Relaxed structures: amorphous SiO2/HfO2 with an oxide layer of 75% Tb and 25% Te

Each slab has the added oxide between SiO2 below and HfO2 above. Learned potentials melted, quenched and relaxed it. DFT then relaxed only its middle, for up to 12 steps.

A slab (Hf24O109Si24Tb6Te2), relaxed in r2SCAN:
165
Lattice="10.5 0 0 0 10.5 0 0 0 29" pbc="T T F"
O 3.533 9.895 5.029
O 1.272 0.677 5.118
O 3.287 2.171 5.085
O 3.229 7.18 5.379
O 9.991 2.781 5.472
Si 2.821 0.724 5.632
O 2.45 4.68 5.596
O 9.232 0.253 5.821
O 5.011 3.895 5.773
Si 0.002 1.269 5.879
O 7.404 2.807 5.929
Si 3.462 3.5 5.992
Si 3.416 8.642 6.06
Si 2.376 6.126 6.29
Si 8.826 3.444 6.4
O 8.62 5.064 6.499
O 0.836 6.633 6.452
Si 6.089 3.212 6.776
O 1.993 8.897 6.856
O 7.237 9.408 6.947
O 4.726 8.61 6.993
Si 8.752 9.887 7.121
O 3.221 0.674 7.239
O 6.768 6.92 7.193
O 9.786 8.64 7.293
O 0.48 1.343 7.439
Si 0.744 7.982 7.382
O 5.498 1.942 7.599
O 3.233 3.182 7.591
Si 7.53 5.58 7.615
Si 6.188 8.374 7.611
O 6.457 4.384 7.828
O 3.021 6.167 7.805
O 9.069 2.975 7.942
Si 3.953 1.817 8.14
O 8.807 0.345 8.44
Si 9.789 1.639 8.499
O 1.165 7.559 8.941
O 8.285 5.894 9.034
O 6.008 8.864 9.153
Si 2.595 6.744 9.281
O 3.848 1.513 9.685
O 3.816 7.677 9.761
O 10.309 1.775 9.978
O 2.373 5.636 10.441
Si 5.15 8.322 10.441
Si 8.722 5.528 10.547
O 9.669 4.234 10.573
O 6.366 7.378 11.038
Si 9.662 2.722 11.117
Si 4.01 1.939 11.242
O 4.856 5.28 11.243
O 9.592 6.752 11.231
Te 10.099 8.575 11.279
O 8.211 2.189 11.52
O 3.264 3.367 11.468
O 7.493 5.168 11.538
O 5.606 2.013 11.598
Si 3.299 4.984 11.649
O 1.344 8.481 11.786
O 4.655 9.054 11.783
Si 6.14 5.995 11.866
O 3.25 0.907 12.193
O 0.282 2.57 12.227
Si 6.981 1.425 12.271
O 7.121 10.349 12.285
O 2.977 5.514 13.138
O 9.414 8.836 13.065
Tb 2.899 9.502 13.099
O 5.939 6.448 13.385
O 0.704 0.269 13.626
Si 0.656 1.922 13.621
Tb 6.45 8.721 13.592
O 7.04 1.928 13.847
O 2.079 2.652 13.962
Te 3.962 2.341 14.332
Si 10.296 9.501 14.329
O 4.349 8.468 14.591
O 10.206 2.577 14.72
O 0.898 8.469 14.868
O 3.425 0.596 14.991
Tb 4.324 6.2 14.953
Si 6.769 1.383 15.341
O 3.817 3.994 15.326
Tb 1.209 4.412 15.272
O 7.528 7.858 15.399
O 6.292 10.318 15.376
O 9.39 10.14 15.458
O 6.593 5.215 15.801
O 10.023 5.825 15.793
O 5.484 2.257 15.883
O 2.291 6.046 16.329
Hf 8.176 6.333 16.389
Hf 4.182 9.622 16.378
O 7.882 1.618 16.465
Tb 10.34 1.494 16.651
O 1.662 2.819 16.694
Hf 0.954 7.567 16.826
O 2.622 8.666 16.92
Hf 5.539 4.058 17.008
Tb 7.715 9.406 17.123
O 4.681 6.092 17.449
O 9.398 7.802 17.368
O 3.96 0.616 17.744
O 5.489 8.821 17.718
O 9.527 3.177 17.868
O 3.877 3.722 17.995
O 9.186 0.243 18.127
Hf 2.72 2.134 18.36
O 6.709 3.536 18.432
Hf 2.765 5.358 18.382
O 7.34 6.878 18.421
O 0.824 6.151 18.478
O 1.085 1.055 18.625
Hf 7.901 1.999 18.55
O 6.705 0.443 18.881
O 0.704 8.639 18.868
Hf 5.354 7.18 19.092
O 1.77 3.788 19.324
Hf 9.669 7.203 19.362
Hf 4.9 0.075 19.526
Hf 10.334 3.743 19.607
Hf 10.429 10.287 19.605
O 3.889 5.904 19.873
O 9.237 5.328 20.043
O 4.273 8.756 19.983
O 3.779 1.657 20.058
O 9.245 1.981 20.103
O 8.94 8.897 20.107
O 5.186 0.116 21.697
O 10.437 0.106 21.712
O 5.187 3.614 21.698
O 10.439 3.608 21.714
O 5.188 7.115 21.694
O 10.439 7.11 21.715
O 2.659 0.11 21.893
O 7.911 0.12 21.904
O 2.661 3.614 21.896
O 7.913 3.616 21.903
O 2.659 7.113 21.891
O 7.915 7.118 21.903
Hf 3.778 1.863 22.179
Hf 9.029 1.866 22.198
Hf 3.777 5.365 22.178
Hf 9.03 5.366 22.199
Hf 3.777 8.863 22.176
Hf 9.029 8.869 22.197
Hf 1.197 0.109 23.291
Hf 6.438 0.118 23.286
Hf 1.198 3.61 23.293
Hf 6.439 3.617 23.286
Hf 1.197 7.111 23.293
Hf 6.439 7.118 23.283
O 2.349 1.86 23.711
O 5.148 1.87 23.654
O 7.59 1.869 23.721
O 10.407 1.86 23.667
O 2.345 5.364 23.711
O 5.146 5.37 23.653
O 7.587 5.368 23.716
O 10.402 5.359 23.672
O 2.346 8.858 23.711
O 5.147 8.868 23.65
O 7.587 8.869 23.717
O 10.402 8.867 23.67

A slab (Hf24O109Si24Tb6Te2), relaxed in r2SCAN:
165
Lattice="10.5 0 0 0 10.5 0 0 0 29" pbc="T T F"
O 6.418 1.572 5.125
O 4.098 6.416 5.126
O 6.151 4.342 5.151
O 1.29 6.825 5.17
O 8.534 3.008 5.298
O 9.166 7.465 5.27
O 7.341 9.453 5.432
O 0.769 2.7 5.697
Si 6.956 3.012 5.694
O 6.619 6.899 5.702
O 4.811 10.078 5.69
O 10.021 4.987 5.76
Si 5.498 5.743 5.758
Si 6.309 0.128 5.884
Si 10.364 6.546 5.9
Si 2.75 7.057 5.865
Si 7.791 7.989 5.985
Si 9.867 3.431 6.105
O 2.774 8.665 6.096
O 2.642 0.963 6.155
Si 3.431 10.082 6.519
Si 2.055 2.389 6.653
O 3.116 3.634 6.673
O 6.863 2.955 7.328
O 5.06 5.32 7.265
O 2.64 6.227 7.259
O 6.517 0.387 7.469
O 10.346 6.828 7.511
Si 3.524 4.917 7.618
O 8.091 8.083 7.592
O 9.66 3.035 7.68
O 3.594 10.123 8.125
O 1.585 2.335 8.211
Si 6.589 1.735 8.355
Si 9.029 7.041 8.432
O 8.13 5.674 8.605
Si 0.102 2.399 8.88
O 5.173 1.917 9.112
O 3.403 4.546 9.169
O 7.77 1.733 9.421
O 10.379 0.9 9.508
Si 3.342 9.696 9.665
O 5.991 4.379 9.81
O 9.339 7.803 9.841
O 1.767 9.69 9.945
Si 7.363 5.236 9.974
O 3.992 8.237 10.004
O 0.032 3.356 10.198
Si 4.483 4.474 10.362
O 6.9 6.645 10.587
Si 0.725 0.159 10.723
O 3.953 0.314 10.698
Si 4.832 1.651 10.673
O 7.885 9.997 10.729
Si 7.698 1.085 10.902
O 8.303 4.388 10.955
Si 8.924 8.787 11.079
O 4.117 3.071 11.203
O 4.222 5.77 11.286
Si 4.14 7.427 11.415
O 6.208 1.404 11.5
Si 9.463 3.386 11.459
O 10.263 9.582 11.565
O 8.814 1.888 11.742
O 1.3 1.098 11.876
Si 6.871 7.077 12.164
O 2.799 7.665 12.248
O 5.461 7.942 12.212
O 8.227 7.986 12.301
O 10.198 3.834 12.795
Tb 1.973 3.612 12.97
O 6.768 5.826 13.113
Si 2.289 7.24 13.748
O 1.542 5.8 13.77
Tb 0.559 0.046 13.919
O 1.592 8.601 14.312
O 1.164 2.195 14.382
O 8.995 10.083 14.484
O 3.262 3.798 14.684
Te 7.35 0.423 14.78
O 8.069 2.118 14.771
Tb 5.461 5.643 14.798
O 3.53 7.028 14.809
Tb 9.68 3.502 15.06
O 8.761 5.406 15.315
O 3.754 0.701 15.643
O 6.109 4.01 15.937
O 6.166 7.335 15.94
Hf 2.627 2.252 15.962
O 1.181 0.199 16.084
Te 8.896 7.086 16.068
Tb 2.253 5.506 16.223
Tb 3.022 9.161 16.175
O 0.86 3.744 16.464
O 7.167 0.169 16.628
O 0.235 6.825 16.599
O 3.365 3.708 17.378
O 2.839 7.294 17.498
O 8.075 6.669 17.712
Hf 5.685 3.741 17.77
O 4.757 9.08 17.787
Hf 0.48 0.305 17.944
O 9.877 2.033 17.887
Hf 6.077 7.294 17.883
O 9.882 9.083 17.876
O 5.053 1.824 18.066
O 4.973 5.624 18.064
Hf 6.059 0.095 18.33
O 2.026 1.691 18.3
Hf 0.92 3.535 18.546
O 1.451 5.482 18.478
Hf 0.892 7.512 18.496
O 1.954 9.44 18.451
O 7.412 3.39 18.66
O 6.986 8.749 18.942
O 7.567 0.537 19.544
Hf 8.677 2.242 19.534
Hf 3.345 5.563 19.541
Hf 3.641 2.196 19.554
Hf 3.567 8.796 19.574
Hf 8.806 9.158 19.61
O 4.537 0.206 19.948
O 10.117 0.294 19.944
O 4.823 3.81 19.937
O 4.844 7.279 19.922
O 10.086 3.645 19.997
O 2.35 3.724 19.964
O 10.033 7.548 19.983
O 2.275 7.295 20.053
O 3.619 2.055 21.655
O 8.869 2.055 21.658
O 3.619 5.558 21.655
O 8.869 5.556 21.658
O 3.62 9.055 21.655
O 8.87 9.054 21.657
O 0.897 2.053 21.858
O 6.148 2.055 21.853
O 0.897 5.552 21.856
O 6.148 5.554 21.852
O 0.898 9.053 21.855
O 6.147 9.055 21.852
Hf 5.037 0.306 22.14
Hf 10.287 0.301 22.142
Hf 5.036 3.805 22.138
Hf 10.285 3.802 22.143
Hf 5.035 7.304 22.138
Hf 10.285 7.302 22.143
Hf 2.373 2.052 23.242
Hf 7.622 2.053 23.243
Hf 2.373 5.551 23.243
Hf 7.622 5.554 23.243
Hf 2.374 9.051 23.242
Hf 7.621 9.054 23.242
O 3.67 0.304 23.612
O 8.918 0.303 23.615
O 3.668 3.804 23.611
O 8.918 3.805 23.616
O 3.669 7.305 23.614
O 8.918 7.305 23.617
O 1.228 0.301 23.668
O 6.477 0.305 23.665
O 1.227 3.802 23.671
O 6.477 3.805 23.666
O 1.229 7.302 23.667
O 6.477 7.305 23.664

A slab (Hf24O109Si24Tb6Te2), relaxed in r2SCAN:
165
Lattice="10.5 0 0 0 10.5 0 0 0 30" pbc="T T F"
O 2.559 4.74 5.492
O 4.433 6.752 5.506
O 5.259 4.156 5.562
O 10.474 4.151 5.829
Si 4.066 5.213 5.94
O 2.59 8.597 5.939
O 5.955 1.586 6.047
O 5.133 9.379 6.002
O 7.864 3.404 6.24
O 10.284 9.016 6.217
Si 4.122 8.143 6.345
Si 6.244 3.152 6.426
Si 1.242 4.993 6.444
O 0.971 6.608 6.475
O 7.634 10.082 6.503
Si 1.165 8.214 6.646
Si 6.064 0.06 6.66
Si 9.262 3.897 6.904
Si 8.955 9.348 7.142
O 3.843 5.244 7.539
O 9.126 5.378 7.546
O 8.441 7.936 7.716
O 4.256 7.725 7.943
O 5.896 3.523 7.972
O 1.379 4.453 7.995
O 9.848 2.943 8.119
O 5.434 0.229 8.16
O 1.408 8.662 8.18
O 6.817 6.023 8.32
Si 8.358 6.497 8.396
O 9.446 10.3 8.356
Si 3.867 6.323 8.733
Si 6.134 4.733 9.033
Si 0.545 3.571 9.093
O 2.518 6.563 9.495
Si 1.716 7.962 9.596
O 4.845 5.48 9.736
Si 5.718 0.038 9.783
Si 8.897 0.025 9.87
O 7.315 10.428 9.871
O 1.273 2.412 9.956
O 8.696 6.46 9.966
O 7.066 4.14 10.193
O 0.058 4.661 10.178
O 0.438 7.413 10.35
O 9.394 1.456 10.504
O 2.523 8.989 10.511
O 5.067 9.209 10.464
Si 10.066 6.109 10.749
O 5.3 1.31 10.761
O 9.439 9.392 10.913
Si 0.367 1.763 11.136
Si 3.823 8.82 11.476
O 0.942 0.363 11.656
Si 7.016 4.497 11.777
Si 10.37 9.742 12.185
Si 5.617 1.849 12.27
O 8.46 4.026 12.307
O 6.527 5.907 12.261
O 10.094 6.072 12.328
O 3.781 7.428 12.282
O 0.303 2.765 12.443
O 5.867 3.448 12.351
O 3.753 9.982 12.569
O 6.883 1.012 12.867
O 9.375 0.027 13.25
O 0.617 8.752 13.193
Si 9.564 3.478 13.297
O 4.387 1.782 13.354
Tb 4.726 5.825 13.45
O 2.689 4.984 13.559
Tb 1.194 6.6 13.605
Si 3.62 0.405 13.851
Si 8.118 0.872 13.908
O 2.13 0.932 14.143
O 8.825 2.316 14.16
Tb 2.01 3.144 14.442
O 10.383 4.352 14.385
O 6.225 4.881 15.11
Tb 0.404 10.245 15.122
O 4.307 10.262 15.146
O 7.859 0.188 15.302
O 4.277 6.709 15.677
O 3.86 3.766 15.834
O 1.202 6.383 15.863
O 1.973 8.941 15.947
Te 5.835 3.352 16.141
O 0.865 1.492 16.39
O 8.143 6.525 16.369
O 1.421 3.944 16.531
Tb 9.598 4.926 16.538
O 5.944 8.481 16.641
Hf 3.93 8.959 16.584
O 9.852 8.991 16.578
O 7.936 3.321 16.738
Hf 2.875 5.498 16.679
Hf 6.267 6.494 16.657
Tb 7.771 9.676 17.211
Hf 0.809 7.965 17.358
O 5.664 4.529 17.664
Te 1.414 2.526 17.821
O 2.875 7.259 17.895
O 6.783 1.119 17.971
O 10.425 6.278 18.096
O 3.563 10.134 18.117
O 9.349 0.62 18.389
O 10.279 3.224 18.365
Hf 8.309 2.468 18.482
O 2.823 4.824 18.59
O 6.121 6.693 18.661
O 8.359 4.669 19.058
O 1.128 8.962 19.133
O 6.487 9.383 19.301
O 9.113 8.235 19.554
O 6.649 2.852 19.757
Hf 6.418 4.814 19.763
Hf 9.526 6.297 19.843
Hf 2.819 6.373 19.79
Hf 6.188 0.795 19.86
Hf 2.776 9.97 19.955
Hf 9.842 10.06 19.991
O 3.908 8.252 20.221
Hf 5.906 7.83 20.278
O 1.045 0.577 20.532
O 4.308 0.739 20.56
O 8.071 0.702 20.604
O 4.664 5.867 20.561
O 0.945 6.207 20.561
O 7.563 6.348 20.668
O 2.664 4.625 22.215
O 6.165 4.625 22.216
O 9.667 4.625 22.214
O 2.666 9.874 22.217
O 6.164 9.875 22.217
O 9.667 9.874 22.217
O 2.665 1.9 22.409
O 6.165 1.9 22.411
O 9.663 1.9 22.409
O 2.664 7.152 22.407
O 6.165 7.151 22.41
O 9.665 7.151 22.409
Hf 0.913 0.785 22.699
Hf 4.415 0.785 22.7
Hf 7.914 0.786 22.7
Hf 0.914 6.035 22.698
Hf 4.414 6.036 22.698
Hf 7.914 6.036 22.698
Hf 2.665 3.371 23.798
Hf 6.165 3.372 23.799
Hf 9.665 3.372 23.799
Hf 2.665 8.621 23.799
Hf 6.166 8.622 23.8
Hf 9.666 8.621 23.8
O 0.914 2.224 24.222
O 4.415 2.224 24.225
O 7.914 2.224 24.227
O 0.914 4.666 24.172
O 4.414 4.666 24.172
O 7.917 4.665 24.172
O 0.915 7.473 24.223
O 4.414 7.474 24.224
O 7.915 7.473 24.226
O 0.916 9.916 24.174
O 4.415 9.915 24.175
O 7.915 9.914 24.174

A slab (Hf24O109Si24Tb6Te2), relaxed in r2SCAN:
165
Lattice="10.5 0 0 0 10.5 0 0 0 29" pbc="T T F"
O 8.712 0.802 5.043
O 3.571 0.845 5.21
O 0.924 1.578 5.158
O 3.072 6.178 5.199
O 9.361 3.34 5.285
O 2.744 3.464 5.299
O 6.132 10.405 5.441
O 8.337 8.736 5.484
Si 9.87 1.815 5.623
O 0.664 5.128 5.606
Si 2.43 1.911 5.727
O 8.807 6.131 5.695
O 4.128 8.732 5.669
Si 2.249 4.91 5.847
Si 7.721 10.218 5.787
Si 9.651 4.77 6.029
Si 4.583 10.281 5.968
Si 3.612 7.319 6.255
Si 8.448 7.494 6.525
O 4.711 6.505 7.133
O 9.931 1.533 7.226
O 7.008 7.413 7.219
O 2.352 7.602 7.265
O 2.51 1.845 7.354
O 7.852 10.403 7.399
O 2.392 4.998 7.472
O 4.439 0.126 7.571
O 9.295 4.494 7.601
O 9.434 7.773 7.803
O 7.606 2.42 7.895
O 6.715 4.896 7.983
Si 6.062 6.389 7.994
Si 8.604 1.15 8.08
Si 2.115 6.365 8.304
Si 3.667 1.329 8.373
Si 7.96 3.932 8.354
O 4.771 2.489 8.749
O 0.711 6.532 9.088
Si 10.068 7.655 9.233
O 5.915 6.932 9.492
O 0.09 9.156 9.525
O 2.991 0.483 9.613
O 8.99 0.859 9.605
O 3.155 6.297 9.554
O 8.423 4.013 9.925
Si 4.872 2.703 10.448
O 8.985 7.269 10.367
O 4.876 9.259 10.402
Si 9.969 10.327 10.433
Si 3.369 9.83 10.682
Si 5.536 7.816 10.759
O 2.437 8.488 10.775
O 5.642 1.379 10.914
O 3.371 2.909 10.973
Si 2.958 6.953 11.018
O 5.761 3.958 11.114
O 0.562 0.556 11.255
O 8.791 9.677 11.393
Si 8.997 3.999 11.452
O 10.387 4.815 11.708
O 4.433 7.084 11.693
O 6.809 7.988 11.713
Si 8.435 8.093 11.666
Tb 7.396 1.089 12.033
Tb 1.75 2.104 12.039
O 9.162 2.524 12.023
O 2.102 6.085 12.028
O 3.13 0.046 12.144
O 7.905 4.827 12.428
Si 6.349 4.187 12.623
Si 1.019 5.21 12.834
O 9.019 7.578 13.011
O 6.568 2.773 13.416
O 6.892 10.133 13.447
O 1.578 3.82 13.451
O 5.595 5.252 13.545
Si 2.807 10.241 13.736
O 0.515 6.109 14.063
O 1.943 1.079 14.17
O 1.817 9.024 14.183
Tb 8.789 6.053 14.401
Hf 5.78 8.918 14.361
O 4.197 10.099 14.465
O 7.075 7.308 15.116
O 9.194 9.585 15.217
O 4.421 7.426 15.364
Te 7.567 2.602 15.539
O 7.38 4.48 15.518
O 3.478 4.88 15.543
Hf 5.288 5.63 15.482
Hf 0.526 10.039 15.487
Tb 2.018 3.142 15.671
Tb 2.159 6.829 15.657
O 6.239 9.546 16.152
O 5.925 2.184 16.313
O 0.644 4.722 16.268
O 0.554 1.277 16.487
Hf 7.973 8.592 16.486
O 0.941 8.592 16.745
O 9.227 6.863 16.92
O 8.8 2.91 17.153
O 5.806 5.855 17.515
O 3.141 2.72 17.654
Hf 9.837 4.88 17.733
O 3.117 6.97 17.67
Tb 4.906 8.419 17.713
O 3.727 10.324 17.83
O 9.195 9.935 17.882
Hf 4.951 1.629 18.069
Hf 10.04 1.562 18.261
O 7.068 8.373 18.315
Hf 10.267 8.065 18.448
O 5.857 3.309 18.793
O 0.39 3.413 18.778
O 0.53 6.174 18.827
O 6.179 0.37 18.901
O 8.182 4.984 18.986
Te 6.321 5.062 19.174
O 1.241 1.055 19.257
Hf 2.306 2.985 19.445
Hf 2.454 6.702 19.468
O 1.355 8.562 19.484
Hf 7.805 9.959 19.521
Hf 2.646 10.132 19.502
O 3.198 4.813 19.839
O 8.936 1.145 19.885
O 3.726 1.458 19.942
O 3.848 8.316 19.899
O 9.105 8.396 20.024
O 2.467 3.077 21.617
O 7.722 3.096 21.616
O 2.473 6.567 21.623
O 7.725 6.595 21.615
O 2.467 10.09 21.626
O 7.719 10.084 21.624
O 4.996 3.087 21.804
O 10.244 3.089 21.818
O 4.998 6.583 21.806
O 10.252 6.59 21.815
O 4.991 10.088 21.82
O 10.245 10.086 21.831
Hf 3.875 1.338 22.107
Hf 9.133 1.339 22.109
Hf 3.877 4.833 22.101
Hf 9.132 4.841 22.102
Hf 3.884 8.332 22.104
Hf 9.132 8.336 22.114
Hf 1.216 3.085 23.205
Hf 6.461 3.091 23.197
Hf 1.216 6.581 23.207
Hf 6.466 6.586 23.197
Hf 1.217 10.085 23.214
Hf 6.464 10.088 23.205
O 0.065 1.339 23.639
O 2.506 1.338 23.583
O 5.314 1.344 23.63
O 7.752 1.345 23.571
O 0.063 4.839 23.635
O 2.506 4.824 23.577
O 5.311 4.837 23.626
O 7.753 4.845 23.567
O 0.068 8.331 23.644
O 2.508 8.328 23.571
O 5.317 8.334 23.628
O 7.756 8.337 23.58

A slab (Hf24O109Si24Tb6Te2), relaxed in r2SCAN:
165
Lattice="10.5 0 0 0 10.5 0 0 0 29" pbc="T T F"
O 4.519 5.859 5.013
O 4.384 8.617 5.115
O 6.736 7.377 5.152
O 4.951 3.143 5.348
O 8.844 5.83 5.491
Si 5.155 7.275 5.536
O 5.227 0.574 5.55
O 8.979 3.137 5.689
O 2.621 10.382 5.802
O 0.638 4.596 5.947
Si 4.517 4.554 6.004
Si 4.161 9.939 6.022
Si 8.043 7.101 6.087
O 9.036 8.365 6.149
O 8.569 0.456 6.196
Si 9.541 4.578 6.206
O 1.422 2.11 6.257
Si 5.426 1.963 6.365
Si 8.461 1.982 6.711
O 3.075 4.313 6.698
Si 1.598 0.597 6.838
Si 1.624 3.633 6.811
O 6.899 2.22 6.931
Si 9.264 9.726 6.986
O 0.322 10.137 7.03
O 5.689 4.797 7.111
O 5.017 7.252 7.163
O 7.51 6.721 7.585
O 4.508 1.939 7.719
O 4.37 9.854 7.661
O 9.303 4.631 7.84
Si 6.006 6.187 7.884
O 9.339 2.092 8.093
O 2.257 0.732 8.316
O 1.1 3.578 8.364
Si 3.866 0.668 8.502
O 8.564 9.489 8.453
Si 10.008 3.449 8.725
O 5.787 6.238 9.473
O 4.381 0.555 10.01
Si 8.436 9.9 9.992
O 9.765 3.287 10.333
O 6.867 10.026 10.338
O 9.101 0.794 10.36
O 4.745 8.514 10.559
O 9.353 8.783 10.733
Si 5.545 7.127 10.804
Si 5.333 10.023 10.836
Si 9.214 2.057 11.349
O 6.91 7.568 11.552
O 4.827 6.105 11.816
O 9.678 6.432 11.833
O 7.717 2.436 11.883
Si 9.732 8.018 12.07
O 5.269 0.024 12.365
O 0.864 4.546 12.351
Te 1.853 2.855 12.537
O 3.371 4.086 12.451
O 10.2 1.59 12.561
Te 7.183 4.203 12.596
O 2.414 6.724 12.556
O 0.618 8.595 12.742
Si 3.64 5.65 12.796
Si 10.118 5.33 12.968
O 3.131 9.282 13.011
Si 7.14 7.722 13.176
O 8.626 8.54 13.205
O 8.994 4.178 13.306
Si 2.1 8.113 13.317
O 3.167 1.387 13.393
Si 4.085 0.027 13.485
O 7.423 6.185 13.629
O 6.021 8.384 14.068
O 6.386 3.784 14.182
Tb 9.884 10.399 14.19
O 10.429 6.143 14.31
O 1.466 3.05 14.392
O 3.961 5.776 14.359
O 2.118 7.813 14.936
O 8.357 0.928 15.039
O 4.493 0.081 15.053
Tb 1.87 5.285 15.372
Tb 5.982 5.967 15.39
O 1.344 10.313 15.356
Tb 2.844 1.644 15.687
Tb 8.872 2.911 15.892
O 10.312 8.35 15.869
O 7.461 7.531 15.967
Si 1.34 8.826 16.045
Hf 9.166 6.63 16.131
Tb 6.605 9.666 16.13
O 3.26 3.768 16.278
O 10.394 4.832 16.441
O 7.736 4.887 16.382
O 8.408 9.813 17.32
O 10.363 2.409 17.538
O 2.078 8.554 17.492
O 7.648 2.397 17.616
O 5.42 5.601 17.565
O 2.016 5.75 17.625
O 5.422 0.397 17.742
O 2.422 0.712 17.664
O 5.207 8.334 17.681
O 9.225 7.195 18.047
Hf 3.724 4.501 18.079
Hf 6.956 4.238 18.222
Hf 0.526 4.225 18.286
Hf 3.808 9.808 18.253
O 5.152 3.183 18.623
O 9.005 4.401 18.799
O 2.354 3.271 18.9
Hf 8.925 9.397 19.058
Hf 8.991 2.032 19.248
Hf 1.905 7.131 19.317
Hf 5.477 7.109 19.262
O 10.371 0.437 19.388
Hf 1.707 1.429 19.433
Hf 5.824 1.433 19.433
O 3.728 5.973 19.544
O 7.637 0.478 19.635
O 6.993 5.74 19.607
O 0.503 5.695 19.747
Hf 8.992 6.249 19.721
O 3.798 0.702 19.782
O 3.646 8.46 19.824
O 0.222 8.299 19.89
O 7.351 8.254 19.875
O 0.228 2.932 20.008
O 7.228 3.009 20.003
O 1.997 7.162 21.538
O 5.491 7.157 21.542
O 8.989 7.158 21.539
O 2.001 1.905 21.563
O 5.493 1.903 21.564
O 8.988 1.903 21.565
O 1.998 4.432 21.748
O 2 9.689 21.736
O 5.502 9.687 21.739
O 8.998 9.687 21.737
O 5.493 4.43 21.758
O 8.994 4.429 21.753
Hf 0.246 3.317 22.046
Hf 0.248 8.572 22.016
Hf 3.749 8.569 22.018
Hf 7.248 8.569 22.02
Hf 3.745 3.314 22.05
Hf 7.242 3.316 22.051
Hf 2.001 0.648 23.14
Hf 5.5 0.648 23.143
Hf 8.998 0.647 23.142
Hf 1.997 5.91 23.127
Hf 5.493 5.91 23.134
Hf 8.995 5.91 23.129
O 0.247 1.943 23.515
O 3.747 1.942 23.524
O 7.242 1.944 23.526
O 0.244 7.202 23.488
O 3.743 7.202 23.495
O 7.242 7.202 23.497
O 0.247 4.762 23.563
O 3.742 4.76 23.57
O 7.245 4.762 23.569
O 0.249 9.999 23.554
O 3.751 9.998 23.554
O 7.252 9.999 23.56
